Relaxed structures from a DFT study of anatase TiO2 with 3 Te for Ti in 8 formula units; one quasi-random cell, stress-free

They can include metastable forms, forms that only their symmetry keeps from distorting, and reference structures, such as a clean host or a free molecule. Many lattices were held, and may come from another functional. Learned potentials proposed many of the starting structures, and made any amorphous part.

A crystal, started in the anatase structure (16 O, 3 Te and 5 Ti atoms), loosely relaxed in PBEsol with the lattice free:
24
Lattice="3.72 3.6007 0.3252 3.8528 -3.7098 -0.2092 -0.0961 -0.729 -11.1411" pbc="T T T"
Ti 3.596 -0.701 -10.859
O 3.667 1.066 -10.835
Ti 3.622 2.856 -10.664
O 3.505 -2.667 -10.39
O 0.456 -1.047 -9.086
O 5.777 -2.177 -8.918
O 3.649 -0.657 -8.88
Te 4.064 -2.877 -8.501
Ti 3.472 0.91 -7.819
O 5.291 0.726 -7.041
O 1.997 -0.015 -6.709
O 3.306 2.051 -6.168
O 3.825 -1.944 -5.985
Te 1.857 -1.769 -5.829
Ti 5.608 -1.891 -5.387
O 5.622 -0.353 -4.42
O 2.021 0.641 -3.808
O 5.41 1.542 -2.518
Ti 1.875 -0.344 -2.262
Te 5.681 -0.361 -2.235
O 3.91 -3.469 -2.089
O 3.692 -0.355 -1.752
O 1.858 0.124 -0.332
O 5.639 -0.055 -0.241

A crystal, started in the anatase structure (16 O, 3 Te and 5 Ti atoms), relaxed in PBEsol with the lattice free:
24
Lattice="3.8137 3.6195 -0.2055 3.8548 -3.6592 0.4603 -0.3219 0.8299 -11.1146" pbc="T T T"
O 3.992 -1.014 -10.097
O 3.656 1.262 -9.082
O 7.139 0.682 -8.817
Te 3.267 -0.984 -8.252
Ti 3.151 2.667 -8.087
O 4.991 -0.864 -7.413
O 0.807 -0.349 -6.967
O 2.808 1.553 -6.602
O 3.004 -1.668 -6.037
Ti 4.959 -1.895 -5.497
Te 5.088 2.21 -5.359
O 1.073 0.44 -4.605
O 5.235 -0.514 -4.409
O 2.277 -1.426 -3.42
O 2.915 1.698 -3.005
Te 6.075 -0.168 -2.49
Ti 2.361 0.076 -2.34
O 0.586 0.284 -1.906
O 4.256 -0.481 -1.843
O 2.432 -0.023 -0.383
O 6.187 -0.228 -0.34
Ti 0.388 -0.074 -0.083
O 4.46 1.789 -0.06
Ti 4.268 0.006 0.119

A crystal, started in the anatase structure (16 O, 3 Te and 5 Ti atoms), relaxed in r2SCAN+rVV10 with the lattice free:
24
Lattice="3.8105 3.611 -0.2461 3.8396 -3.641 0.4992 -0.3147 0.9411 -11.1857" pbc="T T T"
O 3.978 -0.905 -10.124
O 3.691 1.429 -9.168
O 7.112 0.794 -8.867
Te 3.231 -0.888 -8.32
Ti 3.098 2.777 -8.16
O 4.92 -0.733 -7.464
O 0.696 -0.215 -6.938
O 2.724 1.58 -6.724
O 2.946 -1.539 -6.056
Ti 4.906 -1.873 -5.532
Te 5.078 2.283 -5.38
O 1.074 0.508 -4.617
O 5.256 -0.493 -4.395
O 2.29 -1.37 -3.462
O 2.943 1.716 -3.035
Te 6.034 -0.173 -2.542
Ti 2.397 0.102 -2.326
O 4.278 -0.518 -1.853
O 0.633 0.292 -1.903
O 2.485 0.023 -0.376
O 6.206 -0.287 -0.311
Ti 0.385 -0.092 -0.106
O 4.565 1.779 -0.126
Ti 4.301 0.016 0.136

A crystal, started in the anatase structure (16 O, 3 Te and 5 Ti atoms), relaxed in LDA with the lattice free:
24
Lattice="3.7326 3.538 -0.2331 3.777 -3.5852 0.4519 -0.2683 0.8548 -10.9739" pbc="T T T"
O 4.349 2.589 -10.934
O 3.981 -0.951 -9.946
O 3.51 1.257 -8.996
O 6.978 0.695 -8.757
Te 3.12 -0.871 -8.152
Ti 3.003 2.665 -8.021
O 4.827 -0.741 -7.292
O 4.434 3.236 -7.053
O 2.689 1.447 -6.585
O 2.878 -1.636 -5.999
Ti 4.806 -1.876 -5.433
Te 4.908 2.116 -5.292
O 1.01 0.435 -4.483
O 5.165 -0.466 -4.405
O 2.292 -1.398 -3.411
O 2.982 1.688 -3.106
Te 6.051 -0.114 -2.496
Ti 2.373 0.121 -2.377
O 4.22 -0.45 -1.852
O 0.625 0.311 -1.865
O 6.15 -0.366 -0.382
O 2.454 0.07 -0.418
Ti 0.471 -0.092 -0.034
Ti 4.26 -0.035 0.097
